Relaxed structures from a DFT study of Mo at the coincidence interface of Rh(111) with Ti-terminated TiN(111)

They can include metastable forms and reference structures, such as a clean host or a free molecule. Learned potentials proposed many of the starting structures, and made any amorphous part.

A periodic cell (MoN39Rh95Ti52), relaxed in r2SCAN with the first 42 atoms held:
187
Lattice="10.7495 0 0 -5.3747 9.3093 0 5.3747 -3.1031 22.6404" pbc="T T T"
N -0.007 6.211 18.443
N 8.236 -2.382 18.465
N 11.131 -1.672 18.489
N 14.062 -0.972 18.465
N 6.213 -0.243 18.474
N 9.096 0.505 18.489
N 11.999 1.18 18.489
N 4.157 1.887 18.52
N 7.029 2.67 18.52
N 9.928 3.368 18.465
N 2.043 4.051 18.474
N 4.915 4.766 18.52
N 7.847 5.515 18.474
Ti 10.742 0.004 19.644
Ti 12.8 -2.107 19.669
Ti 4.987 -1.451 19.657
Ti 7.885 -0.723 19.669
Ti 2.906 0.68 19.663
Ti 5.868 1.402 19.665
Ti 8.7 2.19 19.663
Ti 11.541 2.843 19.669
Ti 3.639 3.527 19.665
Ti 6.594 4.395 19.665
Ti 9.505 5.058 19.657
Ti 1.61 5.716 19.657
Ti 4.495 6.453 19.663
Rh 3.951 -0.752 21.787
Rh 6.628 -0.761 21.791
Rh 9.431 -0.79 21.755
Rh 12.085 -0.733 21.755
Rh 8.003 1.464 21.804
Rh 10.709 1.537 21.755
Rh 2.626 1.647 21.804
Rh 9.418 3.81 21.787
Rh 1.387 3.95 21.791
Rh 8.087 6.134 21.791
Rh -0.007 6.211 21.763
Rh 5.473 6.212 21.804
Rh 2.733 6.264 21.787
Rh 5.28 1.582 21.918
Rh 6.732 3.795 21.918
Rh 4.089 3.946 21.918
Rh -0.027 1.541 1.423
Rh 8.065 1.534 1.408
Rh 2.664 1.558 1.408
Rh 5.39 1.554 1.409
Rh -1.39 3.874 1.435
Rh 1.3 3.859 1.433
Rh 4.018 3.866 1.404
Rh 6.704 3.899 1.405
Rh 2.709 6.177 1.447
Rh 5.384 6.225 1.41
Rh -2.693 6.255 1.439
Rh 1.382 8.515 1.438
Rh 4.05 8.521 1.423
Rh -4.034 8.563 1.424
Rh -1.333 8.575 1.443
Rh -0.004 6.212 1.475
Rh 1.34 0.787 3.616
Rh 4.034 0.793 3.615
Rh 6.718 0.778 3.613
Rh 9.397 0.773 3.616
Rh -0.02 3.099 3.618
Rh 2.671 3.109 3.588
Rh 5.371 3.104 3.608
Rh 8.053 3.107 3.59
Rh -1.357 5.434 3.624
Rh 1.342 5.421 3.624
Rh 4.038 5.419 3.617
Rh 6.715 5.433 3.614
Rh -2.685 7.778 3.622
Rh 0.005 7.756 3.605
Rh 2.697 7.75 3.623
Rh 5.381 7.761 3.615
Rh 2.685 0 5.807
Rh 5.388 0.023 5.817
Rh 8.079 0.003 5.804
Rh 10.749 0.006 5.817
Rh 1.342 2.317 5.8
Rh 4.043 2.314 5.823
Rh 6.703 2.326 5.831
Rh 9.396 2.333 5.803
Rh -0.01 4.649 5.798
Rh 2.684 4.635 5.796
Rh 5.364 4.659 5.805
Rh 8.044 4.66 5.796
Rh -1.344 6.995 5.79
Rh 1.348 6.984 5.79
Rh 4.027 6.978 5.813
Rh 6.709 6.99 5.809
Rh 0 6.21 7.938
Rh 6.751 -0.752 7.974
Rh 9.412 -0.789 8.012
Rh 12.105 -0.758 8.012
Rh 4.078 -0.743 7.983
Rh 2.721 1.543 8.008
Mo 5.399 1.562 7.987
Rh 8.041 1.572 8.009
Rh 10.734 1.554 8.012
Rh 1.334 3.839 7.972
Rh 4.036 3.837 7.998
Rh 6.685 3.881 7.998
Rh 9.361 3.9 7.978
Rh 2.684 6.165 7.981
Rh 5.359 6.188 8.01
Rh 8.038 6.238 7.973
Rh 1.289 5.369 10.133
Rh -1.36 5.518 10.137
Rh -0.102 3.102 10.246
Rh 0.093 7.734 10.151
Rh 9.408 0.739 10.3
Rh 1.316 0.794 10.303
Rh 4.112 0.762 10.257
Rh 6.8 0.753 10.262
Rh 2.644 3.045 10.275
Rh 5.376 3.112 10.286
Rh 8.029 3.18 10.273
Rh 3.986 5.368 10.269
Rh 6.703 5.504 10.271
Rh 2.746 7.672 10.254
Rh -2.636 7.846 10.253
Rh 5.41 7.779 10.298
Ti 4.864 -1.393 12.396
Ti 7.83 -0.677 12.401
Ti 10.739 0.003 12.414
Ti 2.844 0.737 12.397
Ti 5.74 1.465 12.399
Ti 8.683 2.116 12.39
Ti 0.86 2.867 12.394
Ti 3.742 3.604 12.41
Ti 6.61 4.266 12.409
Ti 9.51 4.927 12.393
Ti 1.715 5.794 12.394
Ti 4.566 6.473 12.391
Ti 7.407 7.132 12.398
N 0.441 4.553 13.538
N -1.673 6.65 13.54
N 1.201 7.432 13.542
N 9.484 -1.171 13.57
N 12.388 -0.493 13.569
N 4.52 0.253 13.583
N 7.418 0.981 13.588
N 10.352 1.682 13.569
N 2.496 2.393 13.595
N 5.366 3.11 13.613
N 8.26 3.803 13.586
N 3.313 5.269 13.586
N 6.18 5.952 13.595
Ti -0.011 6.212 14.744
Ti 11.143 -1.671 14.791
Ti 3.288 -0.958 14.775
Ti 6.185 -0.225 14.77
Ti 9.087 0.496 14.791
Ti 11.99 1.193 14.792
Ti 4.132 1.909 14.785
Ti 7.02 2.637 14.785
Ti 9.925 3.345 14.774
Ti 2.065 4.066 14.773
Ti 4.944 4.776 14.787
Ti 7.844 5.486 14.775
Ti 2.883 6.94 14.776
N 12.801 -2.152 16.025
N 4.95 -1.429 16.014
N 7.841 -0.7 16.024
N 10.741 0.005 16.029
N 2.89 0.711 16.034
N 5.782 1.44 16.045
N 8.68 2.162 16.034
N 11.578 2.869 16.025
N 3.713 3.582 16.045
N 6.603 4.302 16.045
N 9.504 5.017 16.014
N 1.644 5.737 16.014
N 4.528 6.451 16.034
Ti 6.601 -1.898 17.273
Ti 9.491 -1.181 17.267
Ti 12.394 -0.486 17.268
Ti 4.547 0.236 17.286
Ti 7.445 0.97 17.285
Ti 10.34 1.682 17.267
Ti 2.477 2.377 17.284
Ti 5.368 3.108 17.316
Ti 8.264 3.834 17.286
Ti 0.414 4.543 17.273
Ti 3.29 5.253 17.288
Ti 6.18 5.976 17.284
Ti 9.086 6.679 17.273

A periodic cell (MoN39Rh95Ti52), relaxed in r2SCAN with the first 42 atoms held:
187
Lattice="10.7495 0 0 -5.3747 9.3093 0 5.3747 -3.1031 22.6404" pbc="T T T"
N -0.007 6.211 18.443
N 8.236 -2.382 18.465
N 11.131 -1.672 18.489
N 14.062 -0.972 18.465
N 6.213 -0.243 18.474
N 9.096 0.505 18.489
N 11.999 1.18 18.489
N 4.157 1.887 18.52
N 7.029 2.67 18.52
N 9.928 3.368 18.465
N 2.043 4.051 18.474
N 4.915 4.766 18.52
N 7.847 5.515 18.474
Ti 10.742 0.004 19.644
Ti 12.8 -2.107 19.669
Ti 4.987 -1.451 19.657
Ti 7.885 -0.723 19.669
Ti 2.906 0.68 19.663
Ti 5.868 1.402 19.665
Ti 8.7 2.19 19.663
Ti 11.541 2.843 19.669
Ti 3.639 3.527 19.665
Ti 6.594 4.395 19.665
Ti 9.505 5.058 19.657
Ti 1.61 5.716 19.657
Ti 4.495 6.453 19.663
Rh 3.951 -0.752 21.787
Rh 6.628 -0.761 21.791
Rh 9.431 -0.79 21.755
Rh 12.085 -0.733 21.755
Rh 8.003 1.464 21.804
Rh 10.709 1.537 21.755
Rh 2.626 1.647 21.804
Rh 9.418 3.81 21.787
Rh 1.387 3.95 21.791
Rh 8.087 6.134 21.791
Rh -0.007 6.211 21.763
Rh 5.473 6.212 21.804
Rh 2.733 6.264 21.787
Rh 5.28 1.582 21.918
Rh 6.732 3.795 21.918
Rh 4.089 3.946 21.918
Rh -0.027 1.543 1.421
Rh 8.064 1.536 1.41
Rh 2.664 1.562 1.413
Rh 5.389 1.555 1.405
Rh -1.389 3.879 1.44
Rh 1.3 3.862 1.437
Rh 4.015 3.868 1.404
Rh 6.705 3.901 1.399
Rh 2.707 6.179 1.447
Rh 5.382 6.227 1.41
Rh -2.691 6.258 1.432
Rh 1.38 8.516 1.439
Rh 4.048 8.523 1.423
Rh -4.034 8.566 1.421
Rh -1.33 8.577 1.444
Rh -0.003 6.213 1.482
Rh 1.338 0.789 3.614
Rh 4.031 0.798 3.615
Rh 6.716 0.782 3.614
Rh 9.401 0.777 3.617
Rh -0.031 3.107 3.597
Rh 2.682 3.106 3.614
Rh 5.381 3.116 3.581
Rh 8.043 3.106 3.612
Rh -1.359 5.439 3.625
Rh 1.343 5.422 3.629
Rh 4.039 5.423 3.617
Rh 6.715 5.44 3.611
Rh -2.689 7.772 3.599
Rh 0.003 7.773 3.628
Rh 2.7 7.752 3.621
Rh 5.382 7.764 3.617
Rh 2.686 0.021 5.823
Rh 5.39 0.011 5.799
Rh 8.074 0.016 5.81
Rh 10.743 0.003 5.812
Rh 1.348 2.311 5.821
Rh 4.016 2.317 5.829
Rh 6.713 2.343 5.801
Rh 9.405 2.338 5.803
Rh -0.011 4.649 5.79
Rh 2.681 4.646 5.799
Rh 5.362 4.654 5.803
Rh 8.045 4.671 5.804
Rh -1.355 7.003 5.79
Rh 1.349 6.983 5.798
Rh 4.034 6.981 5.812
Rh 6.709 7 5.802
Rh -0.002 6.216 7.939
Rh 6.754 -0.761 7.973
Rh 9.414 -0.784 8.011
Rh 4.061 -0.731 7.981
Rh 12.11 -0.738 8.016
Mo 2.704 1.551 8.008
Rh 5.379 1.568 7.995
Rh 8.055 1.578 8.009
Rh 10.745 1.557 8.012
Rh 1.334 3.836 7.976
Rh 4.014 3.844 7.995
Rh 6.689 3.896 7.994
Rh 9.37 3.907 7.978
Rh 2.685 6.165 7.981
Rh 5.361 6.196 8.011
Rh 8.037 6.247 7.971
Rh 1.28 5.378 10.142
Rh -1.36 5.527 10.137
Rh 0.087 7.742 10.145
Rh 2.741 7.677 10.247
Rh 9.407 0.742 10.302
Rh 1.308 0.797 10.287
Rh 4.116 0.767 10.254
Rh 6.79 0.766 10.271
Rh -0.098 3.108 10.258
Rh 2.632 3.069 10.26
Rh 5.371 3.108 10.304
Rh 8.032 3.184 10.258
Rh 3.983 5.374 10.267
Rh 6.701 5.508 10.266
Rh 5.406 7.783 10.304
Rh -2.634 7.854 10.264
Ti 4.869 -1.401 12.399
Ti 7.824 -0.671 12.393
Ti 10.734 -0.001 12.418
Ti 2.846 0.736 12.391
Ti 5.753 1.462 12.407
Ti 8.681 2.116 12.388
Ti 0.858 2.863 12.403
Ti 3.756 3.602 12.408
Ti 6.604 4.262 12.402
Ti 9.512 4.924 12.392
Ti 1.718 5.791 12.397
Ti 4.566 6.474 12.393
Ti 7.407 7.13 12.398
N 0.443 4.551 13.54
N -1.673 6.648 13.54
N 1.203 7.43 13.541
N 9.484 -1.17 13.569
N 12.387 -0.496 13.568
N 4.52 0.251 13.577
N 7.421 0.98 13.594
N 10.35 1.68 13.571
N 2.498 2.393 13.594
N 5.365 3.108 13.617
N 8.261 3.803 13.584
N 3.316 5.268 13.586
N 6.18 5.95 13.593
Ti -0.01 6.208 14.745
Ti 11.144 -1.673 14.792
Ti 3.289 -0.959 14.774
Ti 6.184 -0.227 14.772
Ti 9.086 0.496 14.79
Ti 11.993 1.19 14.79
Ti 4.131 1.905 14.786
Ti 7.022 2.64 14.787
Ti 9.925 3.343 14.775
Ti 2.069 4.065 14.772
Ti 4.945 4.776 14.788
Ti 7.843 5.484 14.773
Ti 2.882 6.942 14.775
N 12.802 -2.153 16.025
N 4.95 -1.431 16.014
N 7.842 -0.701 16.025
N 10.741 0.005 16.029
N 2.891 0.71 16.034
N 5.782 1.439 16.045
N 8.681 2.162 16.035
N 11.58 2.868 16.024
N 3.714 3.581 16.046
N 6.604 4.302 16.046
N 9.504 5.017 16.014
N 1.645 5.737 16.014
N 4.528 6.451 16.035
Ti 6.601 -1.899 17.273
Ti 9.491 -1.181 17.267
Ti 12.395 -0.487 17.268
Ti 4.547 0.236 17.288
Ti 7.445 0.969 17.284
Ti 10.34 1.682 17.268
Ti 2.476 2.378 17.283
Ti 5.368 3.107 17.316
Ti 8.264 3.834 17.286
Ti 0.414 4.543 17.273
Ti 3.29 5.254 17.288
Ti 6.181 5.975 17.284
Ti 9.086 6.679 17.272

A periodic cell (MoN39Rh95Ti52), relaxed in r2SCAN with the first 42 atoms held:
187
Lattice="10.7495 0 0 -5.3747 9.3093 0 5.3747 -3.1031 22.6404" pbc="T T T"
N -0.007 6.211 18.443
N 8.236 -2.382 18.465
N 11.131 -1.672 18.489
N 14.062 -0.972 18.465
N 6.213 -0.243 18.474
N 9.096 0.505 18.489
N 11.999 1.18 18.489
N 4.157 1.887 18.52
N 7.029 2.67 18.52
N 9.928 3.368 18.465
N 2.043 4.051 18.474
N 4.915 4.766 18.52
N 7.847 5.515 18.474
Ti 10.742 0.004 19.644
Ti 12.8 -2.107 19.669
Ti 4.987 -1.451 19.657
Ti 7.885 -0.723 19.669
Ti 2.906 0.68 19.663
Ti 5.868 1.402 19.665
Ti 8.7 2.19 19.663
Ti 11.541 2.843 19.669
Ti 3.639 3.527 19.665
Ti 6.594 4.395 19.665
Ti 9.505 5.058 19.657
Ti 1.61 5.716 19.657
Ti 4.495 6.453 19.663
Rh 3.951 -0.752 21.787
Rh 6.628 -0.761 21.791
Rh 9.431 -0.79 21.755
Rh 12.085 -0.733 21.755
Rh 8.003 1.464 21.804
Rh 10.709 1.537 21.755
Rh 2.626 1.647 21.804
Rh 9.418 3.81 21.787
Rh 1.387 3.95 21.791
Rh 8.087 6.134 21.791
Rh -0.007 6.211 21.763
Rh 5.473 6.212 21.804
Rh 2.733 6.264 21.787
Rh 5.28 1.582 21.918
Rh 6.732 3.795 21.918
Rh 4.089 3.946 21.918
Rh -0.031 1.55 1.416
Rh 8.062 1.54 1.399
Rh 2.662 1.566 1.408
Rh 5.385 1.561 1.403
Rh -1.392 3.883 1.44
Rh 1.297 3.866 1.44
Rh 4.014 3.873 1.407
Rh 6.701 3.905 1.407
Rh 2.706 6.182 1.447
Rh 5.381 6.23 1.411
Rh -2.695 6.261 1.435
Rh 1.377 8.518 1.438
Rh 4.046 8.526 1.424
Rh -4.036 8.568 1.42
Rh -1.335 8.58 1.446
Rh -0.005 6.215 1.479
Rh 1.322 0.802 3.59
Rh 4.029 0.8 3.612
Rh 6.723 0.793 3.585
Rh 9.393 0.782 3.613
Rh -0.026 3.108 3.619
Rh 2.677 3.11 3.615
Rh 5.368 3.111 3.609
Rh 8.04 3.11 3.615
Rh -1.365 5.433 3.604
Rh 1.335 5.432 3.628
Rh 4.035 5.432 3.616
Rh 6.712 5.447 3.614
Rh -2.692 7.789 3.617
Rh 0 7.779 3.625
Rh 2.692 7.761 3.623
Rh 5.377 7.773 3.617
Rh 2.688 0.009 5.819
Rh 5.36 0.009 5.828
Rh 8.062 0.022 5.798
Rh 10.744 0.017 5.808
Rh 1.331 2.323 5.801
Rh 4.024 2.337 5.803
Rh 6.713 2.343 5.802
Rh 9.394 2.344 5.812
Rh 2.673 4.647 5.804
Rh -0.022 4.665 5.791
Rh 5.362 4.665 5.81
Rh 8.043 4.682 5.798
Rh -1.358 7.02 5.805
Rh 1.349 6.989 5.789
Rh 4.024 6.997 5.811
Rh 6.696 7.003 5.805
Rh -0.017 6.241 7.938
Rh 6.74 -0.756 7.964
Rh 9.408 -0.775 8.012
Mo 4.068 -0.736 7.973
Rh 12.108 -0.743 8.012
Rh 2.71 1.545 8.011
Rh 5.382 1.563 7.994
Rh 8.044 1.584 8.008
Rh 10.727 1.567 8.012
Rh 1.318 3.859 7.974
Rh 4.021 3.864 7.995
Rh 6.691 3.912 7.998
Rh 9.359 3.923 7.981
Rh 2.678 6.177 7.977
Rh 5.357 6.209 8.008
Rh 8.039 6.272 7.978
Rh 1.273 5.394 10.139
Rh 0.082 7.756 10.133
Rh -0.106 3.123 10.249
Rh -1.368 5.545 10.156
Rh 2.734 7.684 10.245
Rh -2.643 7.868 10.249
Rh 1.312 0.811 10.308
Rh 4.095 0.798 10.26
Rh 6.779 0.772 10.274
Rh 9.4 0.755 10.296
Rh 2.626 3.075 10.27
Rh 5.368 3.12 10.296
Rh 8.024 3.199 10.263
Rh 3.978 5.385 10.257
Rh 6.691 5.52 10.274
Rh 5.4 7.793 10.301
Ti 4.856 -1.393 12.402
Ti 7.827 -0.673 12.396
Ti 10.738 0 12.414
Ti 2.845 0.725 12.402
Ti 5.752 1.46 12.406
Ti 8.681 2.114 12.386
Ti 0.861 2.86 12.396
Ti 3.751 3.601 12.401
Ti 6.606 4.259 12.405
Ti 9.511 4.921 12.396
Ti 1.721 5.782 12.395
Ti 4.567 6.471 12.39
Ti 7.403 7.122 12.402
N 0.443 4.549 13.539
N -1.674 6.645 13.542
N 1.199 7.426 13.532
N 9.482 -1.174 13.568
N 12.385 -0.498 13.57
N 4.521 0.251 13.584
N 7.42 0.978 13.594
N 10.35 1.679 13.569
N 2.499 2.39 13.593
N 5.367 3.106 13.618
N 8.261 3.8 13.587
N 3.317 5.265 13.586
N 6.182 5.949 13.595
Ti -0.01 6.208 14.744
Ti 11.142 -1.673 14.79
Ti 3.288 -0.963 14.778
Ti 6.185 -0.23 14.771
Ti 9.088 0.495 14.79
Ti 11.99 1.189 14.793
Ti 4.132 1.905 14.787
Ti 7.023 2.637 14.789
Ti 9.926 3.341 14.775
Ti 2.07 4.062 14.773
Ti 4.946 4.776 14.786
Ti 7.843 5.482 14.776
Ti 2.88 6.94 14.773
N 12.801 -2.154 16.026
N 4.95 -1.432 16.014
N 7.842 -0.703 16.024
N 10.741 0.004 16.03
N 2.89 0.709 16.035
N 5.783 1.438 16.045
N 8.681 2.161 16.035
N 11.58 2.867 16.025
N 3.715 3.58 16.045
N 6.603 4.3 16.047
N 9.505 5.015 16.015
N 1.644 5.736 16.013
N 4.528 6.45 16.034
Ti 6.601 -1.899 17.273
Ti 9.49 -1.182 17.267
Ti 12.395 -0.487 17.268
Ti 4.547 0.236 17.287
Ti 7.445 0.968 17.284
Ti 10.339 1.682 17.267
Ti 2.476 2.377 17.285
Ti 5.368 3.108 17.316
Ti 8.265 3.834 17.287
Ti 0.415 4.542 17.273
Ti 3.29 5.253 17.287
Ti 6.181 5.975 17.285
Ti 9.086 6.679 17.274

A periodic cell (MoN39Rh95Ti52), relaxed in r2SCAN with the first 42 atoms held:
187
Lattice="10.7495 0 0 -5.3747 9.3093 0 5.3747 -3.1031 22.6404" pbc="T T T"
N -0.007 6.211 18.443
N 8.236 -2.382 18.465
N 11.131 -1.672 18.489
N 14.062 -0.972 18.465
N 6.213 -0.243 18.474
N 9.096 0.505 18.489
N 11.999 1.18 18.489
N 4.157 1.887 18.52
N 7.029 2.67 18.52
N 9.928 3.368 18.465
N 2.043 4.051 18.474
N 4.915 4.766 18.52
N 7.847 5.515 18.474
Ti 10.742 0.004 19.644
Ti 12.8 -2.107 19.669
Ti 4.987 -1.451 19.657
Ti 7.885 -0.723 19.669
Ti 2.906 0.68 19.663
Ti 5.868 1.402 19.665
Ti 8.7 2.19 19.663
Ti 11.541 2.843 19.669
Ti 3.639 3.527 19.665
Ti 6.594 4.395 19.665
Ti 9.505 5.058 19.657
Ti 1.61 5.716 19.657
Ti 4.495 6.453 19.663
Rh 3.951 -0.752 21.787
Rh 6.628 -0.761 21.791
Rh 9.431 -0.79 21.755
Rh 12.085 -0.733 21.755
Rh 8.003 1.464 21.804
Rh 10.709 1.537 21.755
Rh 2.626 1.647 21.804
Rh 9.418 3.81 21.787
Rh 1.387 3.95 21.791
Rh 8.087 6.134 21.791
Rh -0.007 6.211 21.763
Rh 5.473 6.212 21.804
Rh 2.733 6.264 21.787
Rh 5.28 1.582 21.918
Rh 6.732 3.795 21.918
Rh 4.089 3.946 21.918
Rh -0.03 1.546 1.42
Rh 8.063 1.538 1.407
Rh 2.663 1.561 1.405
Rh 5.388 1.556 1.4
Rh -1.39 3.879 1.446
Rh 1.296 3.862 1.441
Rh 4.016 3.867 1.401
Rh 6.706 3.902 1.407
Rh 2.705 6.18 1.444
Rh 5.384 6.228 1.409
Rh -2.692 6.257 1.438
Rh 1.378 8.514 1.436
Rh 4.048 8.524 1.426
Rh -4.035 8.565 1.421
Rh -1.333 8.575 1.446
Rh -0.007 6.211 1.482
Rh 1.345 0.795 3.591
Rh 4.03 0.796 3.613
Rh 6.705 0.785 3.589
Rh 9.397 0.773 3.613
Rh -0.02 3.099 3.622
Rh 2.681 3.106 3.612
Rh 5.369 3.107 3.606
Rh 8.042 3.101 3.617
Rh -1.36 5.439 3.627
Rh 1.345 5.426 3.629
Rh 4.039 5.413 3.59
Rh 6.709 5.44 3.615
Rh -2.693 7.782 3.622
Rh 0.005 7.773 3.629
Rh 2.699 7.752 3.621
Rh 5.377 7.764 3.615
Rh 2.68 0.01 5.803
Rh 5.391 0.014 5.8
Rh 8.081 0.006 5.817
Rh 10.732 0.001 5.829
Rh 1.334 2.313 5.802
Rh 4.03 2.326 5.81
Rh 6.715 2.336 5.802
Rh 9.398 2.337 5.806
Rh 2.686 4.645 5.797
Rh -0.009 4.65 5.796
Rh 5.358 4.665 5.804
Rh 8.039 4.668 5.804
Rh -1.352 7.003 5.798
Rh 1.346 6.983 5.793
Rh 4.026 7.004 5.83
Rh 6.706 6.997 5.803
Rh -0.002 6.211 7.937
Rh 6.779 -0.769 7.98
Mo 9.412 -0.786 8.003
Rh 12.081 -0.758 8.015
Rh 4.066 -0.748 7.98
Rh 2.698 1.549 8.006
Rh 10.715 1.541 8.016
Rh 5.397 1.566 7.997
Rh 8.06 1.561 8.012
Rh 1.325 3.848 7.972
Rh 4.025 3.863 7.995
Rh 6.693 3.896 7.996
Rh 9.361 3.902 7.979
Rh 2.688 6.179 7.981
Rh 5.348 6.217 8.012
Rh 8.033 6.242 7.972
Rh 1.277 5.374 10.142
Rh -1.365 5.52 10.136
Rh 0.08 7.735 10.142
Rh 2.727 7.669 10.242
Rh 1.303 0.797 10.311
Rh 4.109 0.767 10.262
Rh 6.789 0.758 10.28
Rh 9.403 0.752 10.281
Rh -0.108 3.11 10.252
Rh 2.629 3.056 10.262
Rh 5.373 3.109 10.289
Rh 8.028 3.182 10.267
Rh 3.98 5.375 10.274
Rh 6.7 5.508 10.274
Rh 5.417 7.778 10.293
Rh -2.64 7.851 10.253
Ti 4.869 -1.394 12.394
Ti 7.83 -0.662 12.404
Ti 10.741 0.002 12.419
Ti 2.85 0.731 12.388
Ti 5.747 1.461 12.404
Ti 8.678 2.125 12.397
Ti 0.861 2.863 12.397
Ti 3.749 3.601 12.4
Ti 6.602 4.263 12.403
Ti 9.512 4.927 12.392
Ti 1.713 5.786 12.402
Ti 4.561 6.47 12.397
Ti 7.411 7.127 12.401
N 0.442 4.551 13.54
N -1.671 6.65 13.54
N 1.204 7.432 13.537
N 9.484 -1.171 13.571
N 12.388 -0.497 13.569
N 4.521 0.252 13.584
N 7.42 0.982 13.596
N 10.351 1.681 13.568
N 2.497 2.391 13.592
N 5.365 3.108 13.616
N 8.26 3.803 13.585
N 3.315 5.266 13.586
N 6.18 5.95 13.595
Ti -0.01 6.212 14.743
Ti 11.143 -1.674 14.79
Ti 3.288 -0.96 14.775
Ti 6.186 -0.228 14.773
Ti 9.089 0.496 14.792
Ti 11.992 1.19 14.79
Ti 4.131 1.908 14.786
Ti 7.021 2.638 14.788
Ti 9.928 3.344 14.774
Ti 2.069 4.064 14.773
Ti 4.944 4.775 14.786
Ti 7.843 5.483 14.774
Ti 2.881 6.941 14.775
N 12.802 -2.153 16.024
N 4.95 -1.43 16.015
N 7.843 -0.701 16.025
N 10.742 0.005 16.03
N 2.891 0.71 16.034
N 5.782 1.44 16.046
N 8.681 2.162 16.035
N 11.58 2.868 16.025
N 3.714 3.581 16.046
N 6.603 4.301 16.046
N 9.504 5.016 16.014
N 1.644 5.737 16.014
N 4.528 6.451 16.035
Ti 6.601 -1.899 17.273
Ti 9.491 -1.181 17.267
Ti 12.395 -0.486 17.268
Ti 4.547 0.236 17.286
Ti 7.445 0.97 17.285
Ti 10.34 1.682 17.268
Ti 2.476 2.378 17.284
Ti 5.368 3.107 17.316
Ti 8.265 3.834 17.287
Ti 0.414 4.543 17.273
Ti 3.29 5.253 17.287
Ti 6.182 5.976 17.284
Ti 9.086 6.679 17.272
